Relaxed structures from a DFT study of these cases:
- P in place of one Si atom in the top plane of the Si-terminated ZrSi2(021) surface; axes c < a < b
- P in place of one Si atom 0.4 Å below the Si-terminated ZrSi2(021) surface; axes c < a < b
- P in place of one Si atom 5.3 Å below the Si-terminated ZrSi2(021) surface; axes c < a < b
- P in place of one Si atom 5.6 Å below the Si-terminated ZrSi2(021) surface; axes c < a < b

They can include metastable forms, forms that only their symmetry keeps from distorting, and reference structures, such as a clean host or a free molecule. Many lattices were held, and may come from another functional. Learned potentials proposed many of the starting structures, and made any amorphous part.

A slab (1 P, 31 Si and 16 Zr atoms), relaxed in rev-vdW-DF2 with the first 16 atoms held:
48
Lattice="8.4584 0 0 -1.6152 7.2137 0 0 0 25.7" pbc="T T F"
Si 7.926 1.775 5.5
Si 7.119 5.381 5.5
Si 4.59 1.028 5.852
Si 3.782 4.634 5.852
Zr 1.922 0.43 6.544
Zr 1.115 4.037 6.544
Zr 6.049 3.248 6.8
Zr 5.241 6.855 6.8
Si 3.381 2.651 7.493
Si 2.574 6.258 7.493
Si 0.045 1.904 7.844
Si -0.763 5.511 7.844
Si 6.331 1.417 8.789
Si 5.524 5.024 8.789
Si 2.995 0.67 9.141
Si 2.187 4.277 9.141
Zr 0.327 0.074 9.843
Zr -0.481 3.679 9.841
Zr 4.46 2.894 10.145
Zr 3.653 6.501 10.144
Si 1.8 2.299 10.792
Si 0.992 5.906 10.792
Si 6.896 1.546 11.133
Si 6.094 5.155 11.131
Si 4.763 1.068 12.144
Si 3.967 4.679 12.141
Si 0.582 3.92 12.45
Si 1.392 0.315 12.457
Zr 6.381 3.328 13.112
Zr 5.577 6.932 13.113
Zr 2.872 2.555 13.408
Zr 2.068 6.135 13.407
Si 0.194 1.947 14.08
Si -0.61 5.542 14.08
Si 5.398 1.216 14.51
Si 4.586 4.819 14.512
Si 3.178 0.714 15.348
Si 2.406 4.329 15.403
Si 7.394 3.555 15.837
Si 6.591 7.159 15.819
Zr 4.702 2.939 16.481
Zr 3.891 6.574 16.478
Zr 1.286 2.175 16.621
Zr 0.474 5.795 16.625
Si 7.145 1.592 17.346
Si 6.322 5.202 17.341
P 3.432 0.773 17.608
Si 2.616 4.378 17.741

A slab (1 P, 31 Si and 16 Zr atoms), relaxed in rev-vdW-DF2 with the first 16 atoms held:
48
Lattice="8.4584 0 0 -1.6152 7.2137 0 0 0 25.7" pbc="T T F"
Si 7.926 1.775 5.5
Si 7.119 5.381 5.5
Si 4.59 1.028 5.852
Si 3.782 4.634 5.852
Zr 1.922 0.43 6.544
Zr 1.115 4.037 6.544
Zr 6.049 3.248 6.8
Zr 5.241 6.855 6.8
Si 3.381 2.651 7.493
Si 2.574 6.258 7.493
Si 0.045 1.904 7.844
Si -0.763 5.511 7.844
Si 6.331 1.417 8.789
Si 5.524 5.024 8.789
Si 2.995 0.67 9.141
Si 2.187 4.277 9.141
Zr 0.327 0.074 9.845
Zr -0.482 3.68 9.845
Zr 4.46 2.896 10.144
Zr 3.654 6.498 10.142
Si 1.799 2.3 10.792
Si 0.994 5.906 10.788
Si 6.898 1.546 11.134
Si 6.094 5.154 11.135
Si 4.755 1.066 12.124
Si 3.962 4.676 12.14
Si 1.39 0.313 12.458
Si 0.582 3.919 12.456
Zr 6.381 3.322 13.121
Zr 5.571 6.934 13.122
Zr 2.874 2.541 13.411
Zr 2.066 6.144 13.411
Si 0.204 1.942 14.072
Si -0.602 5.549 14.066
Si 5.344 1.206 14.474
Si 4.571 4.812 14.516
Si 3.191 0.721 15.406
Si 2.396 4.321 15.404
Si 7.393 3.546 15.805
Si 6.588 7.164 15.8
Zr 4.722 2.935 16.485
Zr 3.908 6.586 16.467
Zr 1.248 2.176 16.634
Zr 0.46 5.781 16.634
P 7.126 1.592 17.254
Si 6.315 5.197 17.333
Si 3.403 0.771 17.747
Si 2.618 4.373 17.734

A slab (1 P, 31 Si and 16 Zr atoms), relaxed in rev-vdW-DF2 with the first 16 atoms held:
48
Lattice="8.4584 0 0 -1.6152 7.2137 0 0 0 25.7" pbc="T T F"
Si 7.926 1.775 5.5
Si 7.119 5.381 5.5
Si 4.59 1.028 5.852
Si 3.782 4.634 5.852
Zr 1.922 0.43 6.544
Zr 1.115 4.037 6.544
Zr 6.049 3.248 6.8
Zr 5.241 6.855 6.8
Si 3.381 2.651 7.493
Si 2.574 6.258 7.493
Si 0.045 1.904 7.844
Si -0.763 5.511 7.844
Si 6.331 1.417 8.789
Si 5.524 5.024 8.789
Si 2.995 0.67 9.141
Si 2.187 4.277 9.141
Zr -0.484 3.682 9.843
Zr 0.341 0.075 9.877
Zr 4.459 2.892 10.153
Zr 3.649 6.502 10.151
Si 1.804 2.327 10.768
Si 1.008 5.883 10.769
Si 6.89 1.553 11.125
Si 6.07 5.14 11.126
Si 4.79 1.07 12.153
Si 3.945 4.677 12.154
P 1.387 0.31 12.471
Si 0.582 3.919 12.451
Zr 6.382 3.327 13.111
Zr 5.609 6.939 13.102
Zr 2.851 2.51 13.396
Zr 2.028 6.165 13.397
Si 0.183 1.964 14.105
Si -0.615 5.521 14.106
Si 5.417 1.212 14.514
Si 4.6 4.828 14.508
Si 3.237 0.727 15.416
Si 2.407 4.329 15.378
Si 7.404 3.556 15.841
Si 6.607 7.163 15.815
Zr 4.703 2.958 16.457
Zr 3.898 6.555 16.46
Zr 1.283 2.178 16.634
Zr 0.475 5.792 16.634
Si 7.132 1.581 17.336
Si 6.323 5.211 17.339
Si 3.43 0.772 17.748
Si 2.615 4.375 17.719

A slab (1 P, 31 Si and 16 Zr atoms), relaxed in rev-vdW-DF2 with the first 16 atoms held:
48
Lattice="8.4584 0 0 -1.6152 7.2137 0 0 0 25.7" pbc="T T F"
Si 7.926 1.775 5.5
Si 7.119 5.381 5.5
Si 4.59 1.028 5.852
Si 3.782 4.634 5.852
Zr 1.922 0.43 6.544
Zr 1.115 4.037 6.544
Zr 6.049 3.248 6.8
Zr 5.241 6.855 6.8
Si 3.381 2.651 7.493
Si 2.574 6.258 7.493
Si 0.045 1.904 7.844
Si -0.763 5.511 7.844
Si 6.331 1.417 8.789
Si 5.524 5.024 8.789
Si 2.995 0.67 9.141
Si 2.187 4.277 9.141
Zr 0.324 0.068 9.833
Zr -0.473 3.687 9.84
Zr 4.462 2.868 10.166
Zr 3.644 6.526 10.166
Si 1.798 2.295 10.782
Si 0.991 5.911 10.78
Si 6.955 1.561 11.131
Si 6.094 5.154 11.125
Si 3.97 4.678 12.133
P 4.844 1.087 12.167
Si 1.401 0.313 12.438
Si 0.608 3.927 12.449
Zr 6.404 3.322 13.101
Zr 5.588 6.945 13.098
Zr 2.914 2.521 13.374
Zr 2.089 6.182 13.376
Si 0.231 1.949 14.059
Si -0.583 5.557 14.066
Si 4.614 4.827 14.494
Si 5.534 1.244 14.594
Si 3.279 0.737 15.382
Si 2.43 4.333 15.366
Si 7.439 3.569 15.81
Si 6.634 7.163 15.811
Zr 4.725 2.977 16.46
Zr 3.924 6.547 16.462
Zr 1.302 2.182 16.6
Zr 0.5 5.796 16.61
Si 7.145 1.595 17.314
Si 6.356 5.205 17.327
Si 3.445 0.778 17.72
Si 2.627 4.376 17.713
